Relaxed point defects in Si (Cmcm)

Each is one defect in a periodic cell, named by the atoms that it adds and removes. Nearby atoms may have rearranged, and its site needn't be the most stable one. Unless it was free, the lattice is the bulk crystal's, which may come from another functional.

One Si vacancy (Si59, charge +2), loosely relaxed in r2SCAN:
59
Lattice="0 10.7182 0 9.5765 5.3591 0 0 0 -12.6863" pbc="T T T"
Si 5.746 7.928 -11.951
Si 1.904 8.007 -12.014
Si 7.672 13.375 -11.998
Si 3.785 2.563 -11.935
Si 0.137 0.472 -11.758
Si 5.768 5.628 -11.551
Si 1.968 5.688 -11.52
Si 3.879 10.988 -11.526
Si 7.636 11.035 -11.543
Si 3.856 4.567 -10.657
Si 7.779 4.724 -10.73
Si 5.764 9.915 -10.655
Si 1.923 10.006 -10.704
Si 0.014 5.034 -10.495
Si 7.682 4.621 -8.366
Si 3.846 4.591 -8.32
Si 5.74 9.941 -8.316
Si 1.917 9.968 -8.349
Si 0.002 4.621 -8.242
Si 0.008 0.311 -7.495
Si 1.953 5.691 -7.481
Si 5.758 5.68 -7.501
Si 3.829 11.034 -7.496
Si 7.63 11.048 -7.474
Si 7.674 13.34 -7.061
Si 0.01 2.584 -7.016
Si 3.851 2.599 -7.041
Si 1.93 7.976 -7.043
Si 5.74 7.957 -7.026
Si 1.935 2.773 -5.655
Si 0.006 8.122 -5.66
Si 7.657 8.132 -5.651
Si 5.762 13.484 -5.652
Si 3.829 8.119 -5.623
Si 1.927 5.048 -5.2
Si 5.748 5.049 -5.205
Si 0.018 10.409 -5.206
Si 3.843 10.41 -5.199
Si 7.667 10.408 -5.184
Si 0.012 6.123 -4.372
Si 7.672 6.125 -4.398
Si 1.93 11.499 -4.378
Si 5.756 11.49 -4.355
Si 3.831 6.11 -4.34
Si 7.631 6.086 -2.063
Si 3.764 6.012 -1.981
Si 0.014 6.083 -2.026
Si 1.908 11.441 -2.036
Si 5.73 11.459 -2.002
Si 9.569 15.711 -1.257
Si 5.724 5.02 -1.153
Si 1.817 4.907 -1.073
Si 3.825 10.372 -1.139
Si 7.695 10.394 -1.139
Si 7.457 8.09 -0.849
Si 3.815 8.065 -0.739
Si 5.701 13.444 -0.696
Si 9.56 13.435 -0.748
Si 1.76 2.557 -0.533

One Si vacancy (Si59, charge -2), loosely relaxed in r2SCAN:
59
Lattice="0 10.7182 0 9.5765 5.3591 0 0 0 -12.6863" pbc="T T T"
Si 3.85 2.586 -11.977
Si 1.956 7.892 -12.024
Si 5.846 7.961 -11.957
Si 7.799 13.237 -11.904
Si 0.155 2.669 -11.711
Si 0.059 0.325 -11.602
Si 1.504 5.599 -11.592
Si 5.679 5.648 -11.525
Si 3.953 10.997 -11.524
Si 8.303 10.966 -11.266
Si 3.615 4.607 -10.736
Si 7.682 4.588 -10.719
Si 1.971 9.91 -10.73
Si 6.01 9.993 -10.689
Si 9.351 9.998 -8.665
Si 3.73 4.618 -8.378
Si 7.61 4.608 -8.36
Si 1.863 9.975 -8.367
Si 5.71 9.965 -8.353
Si 1.744 5.667 -7.619
Si 5.673 5.679 -7.516
Si 9.512 5.715 -7.515
Si 3.791 11.041 -7.506
Si 7.617 11.04 -7.454
Si 9.467 8.046 -7.162
Si 3.769 2.624 -7.052
Si 1.847 7.964 -7.082
Si 5.689 7.975 -7.044
Si 7.588 13.336 -7.037
Si 1.809 2.786 -5.721
Si 3.756 8.129 -5.665
Si 7.611 8.133 -5.663
Si 9.515 13.505 -5.667
Si 5.679 13.49 -5.625
Si 1.836 5.083 -5.292
Si 5.703 5.076 -5.212
Si 3.795 10.434 -5.202
Si 7.614 10.424 -5.186
Si 9.532 15.803 -5.225
Si 3.767 6.123 -4.37
Si 1.871 11.519 -4.37
Si 9.53 11.506 -4.372
Si 7.624 6.153 -4.331
Si 5.723 11.491 -4.288
Si 0.048 6.12 -2.032
Si 3.862 6.081 -1.995
Si 7.701 6.163 -1.962
Si 1.959 11.475 -2.01
Si 5.853 11.439 -1.901
Si 1.927 5.014 -1.169
Si 0.032 10.395 -1.189
Si 5.796 5.02 -1.129
Si 3.881 10.386 -1.139
Si 7.82 10.412 -0.969
Si 1.896 2.717 -0.665
Si 0.052 8.122 -0.743
Si 3.91 8.089 -0.682
Si 5.835 13.432 -0.594
Si 7.849 8.107 -0.543

One Si vacancy (Si59, charge -4), loosely relaxed in r2SCAN:
59
Lattice="0 10.7182 0 9.5765 5.3591 0 0 0 -12.6863" pbc="T T T"
Si 3.797 2.607 -11.983
Si 1.909 7.857 -11.955
Si 5.784 7.97 -11.989
Si 7.654 13.223 -11.974
Si 0.004 2.736 -11.736
Si 0 0.368 -11.603
Si 5.717 5.66 -11.518
Si 3.862 11.01 -11.526
Si 1.508 5.557 -11.355
Si 8.034 10.939 -11.393
Si 3.694 4.659 -10.751
Si 7.678 4.573 -10.745
Si 1.893 9.934 -10.746
Si 5.872 10.021 -10.746
Si 0.004 4.593 -8.761
Si 3.791 4.619 -8.377
Si 7.673 4.597 -8.369
Si 1.898 9.959 -8.373
Si 5.782 9.98 -8.379
Si 1.802 5.619 -7.528
Si 5.731 5.663 -7.507
Si 9.571 5.724 -7.496
Si 3.836 11.023 -7.512
Si 7.766 10.986 -7.534
Si 3.824 2.615 -7.062
Si 0.009 2.716 -7.141
Si 1.906 7.935 -7.073
Si 5.756 7.974 -7.062
Si 7.668 13.293 -7.065
Si 1.893 2.765 -5.675
Si 3.821 8.116 -5.67
Si 7.685 8.129 -5.681
Si 5.746 13.474 -5.667
Si 9.575 13.485 -5.655
Si 1.915 5.066 -5.225
Si 5.743 5.062 -5.205
Si 0.001 10.431 -5.219
Si 3.837 10.421 -5.214
Si 7.674 10.432 -5.233
Si 0.005 6.131 -4.334
Si 3.82 6.131 -4.325
Si 7.659 6.143 -4.343
Si 1.918 11.496 -4.343
Si 5.757 11.485 -4.332
Si 3.786 6.116 -1.954
Si 7.657 6.146 -1.977
Si 1.905 11.498 -1.981
Si 5.764 11.474 -1.961
Si 9.571 11.467 -1.977
Si 9.565 15.74 -1.175
Si 5.727 5.061 -1.141
Si 3.822 10.404 -1.141
Si 1.869 5.063 -1.012
Si 7.675 10.43 -1.033
Si 0.001 8.106 -0.693
Si 3.829 8.113 -0.659
Si 5.741 13.481 -0.667
Si 1.827 2.746 -0.608
Si 7.761 8.116 -0.613

One Si vacancy (Si59, charge +1, atomic moments summing to 0.4 μB), loosely relaxed in r2SCAN:
59
Lattice="0 10.7182 0 9.5765 5.3591 0 0 0 -12.6863" pbc="T T T"
Si 5.753 7.938 -11.951
Si 1.902 7.985 -11.989
Si 7.665 13.368 -11.984
Si 3.774 2.57 -11.936
Si 0.144 0.469 -11.775
Si 5.758 5.638 -11.545
Si 1.918 5.676 -11.498
Si 3.882 10.993 -11.524
Si 7.676 11.042 -11.524
Si 3.837 4.583 -10.665
Si 7.778 4.728 -10.739
Si 5.783 9.93 -10.665
Si 1.925 10.002 -10.708
Si 0.002 4.744 -10.583
Si 7.688 4.63 -8.37
Si 0.003 4.629 -8.277
Si 3.839 4.6 -8.323
Si 1.914 9.975 -8.349
Si 5.751 9.95 -8.32
Si 0.009 0.329 -7.488
Si 1.934 5.688 -7.479
Si 5.758 5.681 -7.504
Si 3.833 11.037 -7.498
Si 7.65 11.047 -7.471
Si 7.675 13.342 -7.063
Si 0.011 2.614 -7.032
Si 3.847 2.606 -7.041
Si 1.932 7.977 -7.046
Si 5.75 7.963 -7.028
Si 1.928 2.774 -5.654
Si 0.008 8.125 -5.659
Si 5.761 13.487 -5.654
Si 3.833 8.122 -5.629
Si 7.667 8.133 -5.649
Si 1.93 5.054 -5.2
Si 5.749 5.053 -5.206
Si 0.019 10.413 -5.205
Si 3.845 10.414 -5.2
Si 7.667 10.415 -5.185
Si 0.013 6.126 -4.364
Si 7.671 6.129 -4.392
Si 1.931 11.503 -4.375
Si 5.757 11.495 -4.352
Si 3.831 6.115 -4.338
Si 7.635 6.092 -2.054
Si 3.765 6.021 -1.98
Si 0.015 6.083 -2.016
Si 1.909 11.448 -2.033
Si 5.727 11.471 -1.998
Si 9.576 15.702 -1.268
Si 1.828 4.918 -1.06
Si 5.725 5.027 -1.148
Si 3.828 10.379 -1.136
Si 7.683 10.414 -1.126
Si 7.473 8.104 -0.845
Si 3.805 8.073 -0.73
Si 9.559 13.437 -0.737
Si 5.701 13.455 -0.688
Si 1.732 2.557 -0.523

One Si vacancy (Si59, charge -1, atomic moments summing to 0.4 μB), loosely relaxed in r2SCAN:
59
Lattice="0 10.7182 0 9.5765 5.3591 0 0 0 -12.6863" pbc="T T T"
Si 3.848 2.633 -11.957
Si 1.936 7.974 -12.041
Si 5.807 7.991 -11.964
Si 7.78 13.285 -11.955
Si 0.051 2.621 -11.844
Si 1.49 5.711 -11.568
Si 0.02 0.303 -11.534
Si 5.654 5.677 -11.523
Si 3.962 11.043 -11.511
Si 8.265 10.999 -11.398
Si 3.594 4.645 -10.707
Si 7.638 4.586 -10.688
Si 1.981 9.954 -10.702
Si 6.02 10.003 -10.688
Si 9.441 9.874 -8.591
Si 3.754 4.593 -8.36
Si 5.732 9.936 -8.352
Si 7.624 4.578 -8.336
Si 1.882 9.942 -8.346
Si 1.783 5.628 -7.582
Si 5.691 5.649 -7.499
Si 9.535 5.668 -7.485
Si 3.808 11.009 -7.496
Si 7.657 10.987 -7.482
Si 3.789 2.589 -7.057
Si 1.866 7.927 -7.076
Si 9.509 7.981 -7.093
Si 7.618 13.289 -7.052
Si 5.709 7.944 -7.048
Si 1.854 2.747 -5.688
Si 3.777 8.097 -5.667
Si 7.622 8.097 -5.652
Si 9.533 13.472 -5.671
Si 5.705 13.455 -5.646
Si 1.862 5.042 -5.264
Si 5.713 5.034 -5.201
Si 3.81 10.396 -5.191
Si 7.635 10.387 -5.196
Si 9.552 15.76 -5.191
Si 3.783 6.098 -4.366
Si 9.547 11.476 -4.388
Si 7.63 6.117 -4.338
Si 1.893 11.49 -4.346
Si 5.739 11.465 -4.316
Si 0.033 6.168 -2.058
Si 3.844 6.123 -1.993
Si 7.667 6.172 -1.978
Si 1.946 11.526 -1.981
Si 5.821 11.481 -1.936
Si 0.01 10.465 -1.161
Si 1.897 5.095 -1.14
Si 5.766 5.055 -1.123
Si 3.87 10.436 -1.123
Si 7.785 10.454 -1.049
Si 0.04 8.18 -0.769
Si 1.918 2.797 -0.656
Si 3.884 8.135 -0.698
Si 7.746 8.148 -0.633
Si 5.802 13.469 -0.623

One Si vacancy (Si59, charge -3, atomic moments summing to 0.4 μB), loosely relaxed in r2SCAN:
59
Lattice="0 10.7182 0 9.5765 5.3591 0 0 0 -12.6863" pbc="T T T"
Si 3.818 2.601 -11.98
Si 1.93 7.88 -11.993
Si 5.815 7.967 -11.976
Si 7.72 13.245 -11.952
Si 0.075 2.71 -11.723
Si 0.027 0.352 -11.602
Si 1.496 5.584 -11.479
Si 5.693 5.656 -11.518
Si 3.908 11.009 -11.524
Si 8.14 10.962 -11.372
Si 3.648 4.636 -10.74
Si 7.678 4.585 -10.729
Si 1.931 9.925 -10.737
Si 5.944 10.006 -10.719
Si 9.473 9.953 -8.693
Si 3.762 4.616 -8.375
Si 7.646 4.599 -8.362
Si 1.88 9.964 -8.367
Si 5.752 9.973 -8.363
Si 1.775 5.635 -7.564
Si 5.706 5.669 -7.512
Si 9.544 5.72 -7.498
Si 3.814 11.028 -7.509
Si 7.7 11.004 -7.488
Si 3.8 2.616 -7.057
Si 1.88 7.945 -7.078
Si 5.725 7.973 -7.053
Si 9.532 8.059 -7.129
Si 7.635 13.308 -7.052
Si 1.86 2.772 -5.687
Si 3.791 8.118 -5.668
Si 7.647 8.128 -5.664
Si 5.718 13.48 -5.65
Si 9.55 13.493 -5.66
Si 1.883 5.072 -5.252
Si 5.725 5.065 -5.209
Si 3.819 10.422 -5.209
Si 7.645 10.425 -5.204
Si 9.557 15.793 -5.217
Si 1.9 11.503 -4.355
Si 9.561 11.495 -4.355
Si 3.798 6.125 -4.344
Si 7.642 6.143 -4.335
Si 5.74 11.488 -4.313
Si 0.022 6.117 -2.009
Si 3.824 6.103 -1.973
Si 7.678 6.154 -1.969
Si 1.931 11.488 -1.995
Si 5.801 11.462 -1.938
Si 0.01 10.392 -1.181
Si 1.897 5.042 -1.093
Si 5.76 5.045 -1.133
Si 3.849 10.4 -1.138
Si 7.739 10.421 -1.026
Si 0.027 8.118 -0.724
Si 3.867 8.106 -0.671
Si 1.856 2.734 -0.641
Si 7.806 8.114 -0.584
Si 5.778 13.461 -0.637

One interstitial Si atom (Si61, charge +2), relaxed in r2SCAN:
61
Lattice="0 10.7182 0 9.5765 5.3591 0 0 0 -12.6863" pbc="T T T"
Si 3.832 2.589 -12.051
Si 0.007 2.596 -11.982
Si 1.849 7.979 -12.001
Si 5.826 8 -12.008
Si 7.66 13.316 -11.981
Si 1.851 5.613 -11.59
Si 5.82 5.636 -11.592
Si 9.57 5.658 -11.549
Si 3.83 11.024 -11.514
Si 7.676 11.024 -11.549
Si 3.822 4.577 -10.678
Si 1.902 9.958 -10.657
Si 5.766 9.985 -10.665
Si 7.689 4.567 -10.641
Si 3.847 7.17 -10.647
Si 9.546 9.921 -10.645
Si 3.819 4.612 -8.315
Si 7.656 4.594 -8.304
Si 1.9 9.95 -8.316
Si 5.744 9.953 -8.32
Si 9.566 9.954 -8.306
Si 1.9 5.681 -7.483
Si 5.74 5.681 -7.489
Si 9.57 5.681 -7.489
Si 3.821 11.027 -7.5
Si 7.651 11.037 -7.483
Si 3.824 2.592 -7.043
Si 1.904 7.963 -7.029
Si 5.743 7.963 -7.04
Si 9.574 7.962 -7.029
Si 7.656 13.32 -7.027
Si 3.824 8.129 -5.654
Si 1.91 2.764 -5.645
Si 7.654 8.122 -5.647
Si 5.733 13.484 -5.648
Si 9.565 13.483 -5.639
Si 1.919 5.049 -5.193
Si 5.741 5.049 -5.196
Si 0.004 10.411 -5.201
Si 3.83 10.412 -5.205
Si 7.653 10.406 -5.196
Si 3.83 6.142 -4.364
Si 7.66 6.124 -4.38
Si 1.918 11.484 -4.363
Si 5.739 11.487 -4.363
Si 9.571 11.479 -4.372
Si 3.832 6.112 -2.015
Si 7.667 6.106 -2.039
Si 1.913 11.461 -2.018
Si 5.749 11.466 -2.017
Si 9.572 11.471 -2.031
Si 1.913 5.035 -1.199
Si 5.746 5.038 -1.195
Si 7.662 10.412 -1.155
Si 9.571 15.77 -1.152
Si 3.826 10.424 -1.113
Si 7.728 8.108 -0.764
Si 9.531 13.471 -0.761
Si 1.906 2.743 -0.725
Si 3.839 8.098 -0.696
Si 5.765 13.465 -0.718

One interstitial Si atom (Si61, charge +4), relaxed in r2SCAN:
61
Lattice="0 10.7182 0 9.5765 5.3591 0 0 0 -12.6863" pbc="T T T"
Si 7.689 6.233 -12.381
Si 0.08 2.64 -11.994
Si 3.865 2.562 -11.968
Si 1.973 7.931 -11.962
Si 5.765 7.965 -11.966
Si 7.699 13.29 -11.98
Si 0.193 0.286 -11.489
Si 1.934 5.635 -11.537
Si 5.617 5.609 -11.474
Si 3.9 10.983 -11.541
Si 7.699 11.013 -11.48
Si 3.741 4.475 -10.589
Si 7.687 4.498 -10.599
Si 0.025 4.589 -10.629
Si 2.066 9.852 -10.594
Si 5.804 9.933 -10.623
Si 0.029 4.587 -8.292
Si 3.848 4.584 -8.265
Si 7.69 4.634 -8.253
Si 1.948 9.943 -8.269
Si 5.773 9.951 -8.288
Si 0.045 0.338 -7.468
Si 1.932 5.676 -7.472
Si 5.755 5.699 -7.476
Si 3.861 11.04 -7.479
Si 7.689 11.028 -7.479
Si 0.039 2.611 -7.005
Si 3.845 2.591 -7.01
Si 1.947 7.948 -7.011
Si 5.76 7.972 -7.01
Si 7.687 13.31 -7.032
Si 1.938 2.77 -5.612
Si 0.02 8.109 -5.641
Si 3.85 8.128 -5.62
Si 7.678 8.145 -5.641
Si 5.768 13.468 -5.649
Si 1.949 5.048 -5.176
Si 5.752 5.021 -5.189
Si 0.068 10.377 -5.179
Si 3.864 10.41 -5.185
Si 7.7 10.417 -5.176
Si 7.695 6.097 -4.478
Si 0.037 6.128 -4.357
Si 3.857 6.134 -4.357
Si 1.956 11.49 -4.353
Si 5.778 11.486 -4.37
Si 7.701 6.103 -2.098
Si 0.077 6.137 -2.023
Si 3.855 6.125 -2.022
Si 1.974 11.487 -2.018
Si 5.749 11.496 -2.036
Si 5.747 5.022 -1.154
Si 0.069 10.382 -1.161
Si 1.958 5.032 -1.137
Si 3.866 10.39 -1.144
Si 7.69 10.575 -1.111
Si 7.75 8.241 -0.852
Si 1.991 2.738 -0.722
Si 0.043 8.096 -0.67
Si 3.863 8.095 -0.727
Si 5.783 13.452 -0.671

One interstitial Si atom (Si61, charge -2), relaxed in r2SCAN:
61
Lattice="0 10.7182 0 9.5765 5.3591 0 0 0 -12.6863" pbc="T T T"
Si 0.031 2.612 -12.018
Si 3.853 2.578 -12.042
Si 1.978 7.928 -12.031
Si 5.78 7.934 -12.023
Si 7.658 13.297 -12.045
Si 1.933 5.647 -11.578
Si 5.777 5.637 -11.585
Si 3.842 10.999 -11.595
Si 7.679 11.019 -11.573
Si 0.024 0.297 -11.454
Si 7.66 4.521 -10.726
Si 0.005 4.567 -10.707
Si 3.85 4.571 -10.74
Si 1.949 9.896 -10.729
Si 5.759 9.931 -10.736
Si 0.137 1.921 -9.536
Si 7.649 4.527 -8.395
Si 3.849 4.589 -8.388
Si 0.016 4.66 -8.378
Si 1.948 9.914 -8.396
Si 5.755 9.952 -8.387
Si 0.009 0.3 -7.686
Si 1.948 5.696 -7.549
Si 5.767 5.662 -7.54
Si 3.835 11.028 -7.545
Si 7.662 11.06 -7.548
Si 3.853 2.602 -7.084
Si 0.028 2.661 -7.13
Si 1.984 7.961 -7.079
Si 5.772 7.959 -7.088
Si 7.645 13.323 -7.056
Si 1.931 2.763 -5.703
Si 0.028 8.131 -5.714
Si 3.866 8.135 -5.671
Si 7.691 8.12 -5.707
Si 5.746 13.491 -5.659
Si 1.946 5.055 -5.254
Si 0.021 10.43 -5.318
Si 3.85 10.427 -5.25
Si 7.683 10.415 -5.257
Si 5.766 5.064 -5.238
Si 0.026 6.131 -4.398
Si 3.855 6.138 -4.388
Si 7.702 6.121 -4.403
Si 1.92 11.482 -4.407
Si 5.765 11.491 -4.389
Si 0.03 6.113 -2.037
Si 3.865 6.119 -2.043
Si 7.711 6.107 -2.038
Si 1.933 11.454 -2.043
Si 5.777 11.466 -2.044
Si 1.943 5.037 -1.19
Si 5.776 5.037 -1.203
Si 3.858 10.389 -1.202
Si 7.686 10.394 -1.18
Si 0.029 10.402 -1.135
Si 1.944 2.741 -0.755
Si 5.764 13.462 -0.763
Si 0.037 8.103 -0.719
Si 3.877 8.102 -0.748
Si 7.697 8.102 -0.734

One interstitial Si atom (Si61, charge -4), relaxed in r2SCAN:
61
Lattice="0 10.7182 0 9.5765 5.3591 0 0 0 -12.6863" pbc="T T T"
Si 3.854 2.641 -12.033
Si 9.573 7.978 -12.033
Si 7.687 13.354 -12.043
Si 1.936 7.978 -11.948
Si 5.72 7.977 -11.937
Si 0.031 0.322 -11.552
Si 1.934 5.681 -11.552
Si 5.757 5.692 -11.555
Si 3.857 11.063 -11.569
Si 7.696 11.067 -11.587
Si 0.007 4.604 -10.706
Si 3.841 4.64 -10.69
Si 7.669 4.602 -10.71
Si 1.977 9.953 -10.677
Si 5.776 9.996 -10.741
Si 3.968 7.856 -9.351
Si 5.506 9.763 -8.453
Si 1.815 9.976 -8.36
Si 7.608 4.531 -8.346
Si 3.783 4.572 -8.348
Si 9.486 9.928 -8.34
Si 1.846 5.591 -7.464
Si 5.698 5.593 -7.46
Si 9.482 5.659 -7.48
Si 2.299 7.866 -7.503
Si 7.493 10.944 -7.524
Si 3.744 11.011 -7.502
Si 3.842 2.569 -7.033
Si 5.8 7.87 -7.047
Si 9.562 7.946 -7.034
Si 7.692 13.247 -7.033
Si 0.167 8.045 -5.823
Si 1.916 2.718 -5.667
Si 3.855 8.06 -5.718
Si 7.694 8.087 -5.613
Si 5.764 13.433 -5.649
Si 1.851 5.003 -5.156
Si 5.717 4.979 -5.16
Si 3.79 10.346 -5.222
Si 7.644 10.388 -5.208
Si 9.543 15.65 -5.217
Si 3.792 6.097 -4.376
Si 7.67 6.076 -4.367
Si 1.865 11.436 -4.387
Si 5.716 11.436 -4.369
Si 9.538 11.536 -4.395
Si 0.005 6.163 -2.041
Si 3.846 6.154 -2.017
Si 7.668 6.164 -2.031
Si 1.905 11.506 -2.038
Si 5.761 11.48 -2.024
Si 1.917 5.08 -1.172
Si 5.764 5.066 -1.18
Si 3.825 10.421 -1.175
Si 7.683 10.419 -1.181
Si 9.568 15.799 -1.168
Si 5.775 13.492 -0.752
Si 1.925 2.785 -0.737
Si 3.836 8.131 -0.683
Si 7.629 8.135 -0.72
Si 0.034 8.155 -0.728

One interstitial Si atom (Si61, charge +1, atomic moments summing to 0.4 μB), loosely relaxed in r2SCAN:
61
Lattice="0 10.7182 0 9.5765 5.3591 0 0 0 -12.6863" pbc="T T T"
Si 3.835 2.583 -12.054
Si 0.012 2.615 -11.987
Si 1.964 7.992 -12.013
Si 5.719 8.002 -12.034
Si 7.658 13.335 -11.99
Si 1.894 5.642 -11.564
Si 5.768 5.657 -11.566
Si 3.831 11.021 -11.56
Si 9.571 5.676 -11.544
Si 7.67 11.041 -11.546
Si 3.82 4.547 -10.665
Si 7.67 4.594 -10.663
Si 9.561 9.948 -10.663
Si 1.911 9.965 -10.687
Si 5.752 9.974 -10.696
Si 3.862 7.097 -10.36
Si 3.82 4.581 -8.319
Si 7.654 4.586 -8.323
Si 1.908 9.943 -8.339
Si 5.738 9.939 -8.343
Si 9.568 9.945 -8.323
Si 1.902 5.662 -7.486
Si 5.736 5.659 -7.491
Si 9.571 5.663 -7.497
Si 3.824 11.01 -7.489
Si 7.65 11.021 -7.492
Si 5.741 7.949 -7.053
Si 3.826 2.576 -7.036
Si 9.575 7.948 -7.043
Si 1.904 7.952 -7.044
Si 7.655 13.308 -7.042
Si 3.822 8.111 -5.662
Si 7.654 8.109 -5.655
Si 5.737 13.466 -5.651
Si 1.908 2.748 -5.65
Si 9.565 13.47 -5.649
Si 1.911 5.035 -5.196
Si 5.747 5.034 -5.199
Si 3.828 10.394 -5.194
Si 7.658 10.396 -5.2
Si 9.573 15.76 -5.206
Si 3.829 6.117 -4.38
Si 7.657 6.119 -4.365
Si 1.908 11.474 -4.363
Si 5.746 11.474 -4.362
Si 9.573 11.478 -4.356
Si 3.83 6.14 -2.038
Si 7.669 6.127 -2.014
Si 1.899 11.497 -2.02
Si 5.761 11.496 -2.019
Si 9.573 11.492 -2.003
Si 1.925 5.064 -1.18
Si 5.731 5.067 -1.18
Si 3.824 10.453 -1.177
Si 7.66 10.415 -1.147
Si 9.575 15.773 -1.146
Si 3.839 8.156 -0.787
Si 1.907 2.771 -0.722
Si 7.698 8.115 -0.72
Si 5.762 13.488 -0.725
Si 9.571 13.479 -0.706

One interstitial Si atom (Si61, charge +3, atomic moments summing to 0.5 μB), relaxed in r2SCAN:
61
Lattice="0 10.7182 0 9.5765 5.3591 0 0 0 -12.6863" pbc="T T T"
Si 7.693 6.218 -12.359
Si 0.069 2.631 -12.005
Si 3.856 2.567 -11.964
Si 1.954 7.931 -11.968
Si 5.754 7.965 -11.977
Si 7.688 13.291 -11.983
Si 0.203 0.267 -11.478
Si 1.928 5.639 -11.542
Si 5.619 5.602 -11.465
Si 3.908 10.992 -11.538
Si 7.701 11.012 -11.5
Si 3.738 4.491 -10.596
Si 7.695 4.49 -10.588
Si 0.024 4.583 -10.647
Si 2.078 9.852 -10.6
Si 5.806 9.939 -10.639
Si 0.029 4.588 -8.305
Si 3.843 4.58 -8.271
Si 1.956 9.939 -8.275
Si 5.773 9.95 -8.299
Si 7.69 4.615 -8.249
Si 0.047 0.329 -7.478
Si 1.932 5.674 -7.469
Si 5.754 5.687 -7.477
Si 3.864 11.034 -7.472
Si 7.689 11.026 -7.479
Si 0.042 2.606 -7.021
Si 3.852 2.59 -7.007
Si 1.953 7.949 -7.008
Si 5.766 7.965 -7.021
Si 7.693 13.306 -7.021
Si 7.688 8.139 -5.656
Si 1.94 2.764 -5.618
Si 0.028 8.112 -5.637
Si 3.86 8.123 -5.619
Si 5.772 13.47 -5.64
Si 1.947 5.046 -5.176
Si 5.759 5.029 -5.189
Si 0.06 10.39 -5.189
Si 3.87 10.406 -5.18
Si 7.7 10.413 -5.178
Si 7.696 6.113 -4.452
Si 0.037 6.13 -4.353
Si 3.861 6.127 -4.351
Si 5.781 11.487 -4.359
Si 1.957 11.485 -4.35
Si 7.703 6.113 -2.095
Si 0.071 6.15 -2.016
Si 3.849 6.125 -2.012
Si 1.984 11.482 -2.011
Si 5.754 11.511 -2.024
Si 5.752 5.035 -1.157
Si 0.067 10.393 -1.166
Si 1.95 5.034 -1.139
Si 3.877 10.396 -1.138
Si 7.693 10.562 -1.13
Si 7.726 8.243 -0.836
Si 1.982 2.739 -0.719
Si 0.036 8.108 -0.671
Si 3.844 8.098 -0.718
Si 5.768 13.469 -0.671

One interstitial Si atom (Si61, charge -1, atomic moments summing to 0.4 μB), loosely relaxed in r2SCAN:
61
Lattice="0 10.7182 0 9.5765 5.3591 0 0 0 -12.6863" pbc="T T T"
Si 0.052 2.602 -12.102
Si 3.853 2.585 -12.047
Si 1.95 7.936 -12.022
Si 5.769 7.942 -12.017
Si 7.664 13.305 -12.036
Si 1.925 5.639 -11.583
Si 5.756 5.646 -11.584
Si 3.833 11.013 -11.594
Si 7.671 11.016 -11.571
Si 0.002 0.318 -11.5
Si 0.003 4.529 -10.724
Si 3.837 4.57 -10.739
Si 7.65 4.553 -10.729
Si 1.928 9.931 -10.73
Si 5.744 9.943 -10.736
Si 0.479 1.991 -9.549
Si 0.01 4.562 -8.386
Si 3.834 4.579 -8.389
Si 7.649 4.559 -8.394
Si 1.925 9.945 -8.393
Si 5.746 9.955 -8.389
Si 9.568 5.702 -7.647
Si 7.668 11.036 -7.556
Si 1.928 5.659 -7.537
Si 5.748 5.658 -7.539
Si 3.83 11.028 -7.54
Si 3.849 2.597 -7.083
Si 1.946 7.95 -7.095
Si 5.766 7.956 -7.1
Si 7.665 13.318 -7.075
Si 0.05 2.631 -7.014
Si 0.019 8.127 -5.704
Si 3.852 8.12 -5.698
Si 7.664 8.116 -5.682
Si 5.755 13.478 -5.678
Si 1.967 2.77 -5.646
Si 0.02 10.422 -5.296
Si 3.851 10.408 -5.253
Si 7.68 10.415 -5.257
Si 1.947 5.063 -5.229
Si 5.765 5.051 -5.242
Si 0.017 6.13 -4.393
Si 3.861 6.142 -4.388
Si 7.694 6.109 -4.396
Si 1.93 11.465 -4.398
Si 5.763 11.482 -4.394
Si 0.018 6.119 -2.037
Si 3.865 6.13 -2.043
Si 7.699 6.103 -2.04
Si 1.937 11.45 -2.047
Si 5.771 11.467 -2.044
Si 5.768 5.038 -1.197
Si 1.942 5.051 -1.204
Si 0.026 10.401 -1.157
Si 3.853 10.391 -1.195
Si 7.677 10.398 -1.181
Si 1.971 2.754 -0.795
Si 5.769 13.464 -0.758
Si 0.027 8.108 -0.723
Si 3.862 8.105 -0.735
Si 7.673 8.102 -0.749

One interstitial Si atom (Si61, charge -3, atomic moments summing to 0.3 μB), loosely relaxed in r2SCAN:
61
Lattice="0 10.7182 0 9.5765 5.3591 0 0 0 -12.6863" pbc="T T T"
Si -0.001 2.62 -12.032
Si 3.851 2.637 -12.025
Si 1.937 7.978 -11.955
Si 7.679 13.346 -12.037
Si 5.732 7.968 -11.938
Si 1.93 5.681 -11.557
Si 5.768 5.681 -11.561
Si 3.86 11.062 -11.554
Si 7.688 11.059 -11.579
Si 0.032 0.33 -11.547
Si 0.009 4.602 -10.705
Si 3.843 4.648 -10.694
Si 7.678 4.599 -10.708
Si 1.973 9.962 -10.682
Si 5.772 9.981 -10.73
Si 3.911 7.891 -9.361
Si 3.781 4.581 -8.353
Si 5.518 9.785 -8.449
Si 1.82 9.981 -8.364
Si 7.61 4.531 -8.345
Si 9.489 9.926 -8.344
Si 1.844 5.595 -7.471
Si 5.7 5.593 -7.466
Si 9.487 5.655 -7.486
Si 2.274 7.874 -7.472
Si 3.749 11.021 -7.516
Si 7.506 10.957 -7.532
Si 5.792 7.879 -7.063
Si 3.848 2.577 -7.042
Si 9.568 7.942 -7.045
Si 7.694 13.254 -7.033
Si 0.152 8.055 -5.802
Si 1.917 2.719 -5.669
Si 3.859 8.067 -5.718
Si 5.765 13.435 -5.653
Si 7.688 8.089 -5.629
Si 1.861 5 -5.169
Si 5.731 4.989 -5.169
Si 3.798 10.356 -5.236
Si 7.649 10.386 -5.225
Si 9.549 15.665 -5.217
Si 3.798 6.096 -4.379
Si 7.67 6.087 -4.363
Si 1.874 11.439 -4.382
Si 5.722 11.43 -4.374
Si 9.548 11.516 -4.394
Si 3.833 6.138 -2.016
Si 7.667 6.148 -2.023
Si 1.908 11.491 -2.031
Si 5.756 11.477 -2.026
Si 9.574 11.513 -2.038
Si 1.906 5.069 -1.174
Si 5.755 5.062 -1.177
Si 3.828 10.42 -1.156
Si 7.674 10.417 -1.174
Si 9.572 15.789 -1.156
Si 1.93 2.777 -0.732
Si 0.03 8.142 -0.717
Si 3.842 8.123 -0.682
Si 7.643 8.128 -0.72
Si 5.764 13.49 -0.744
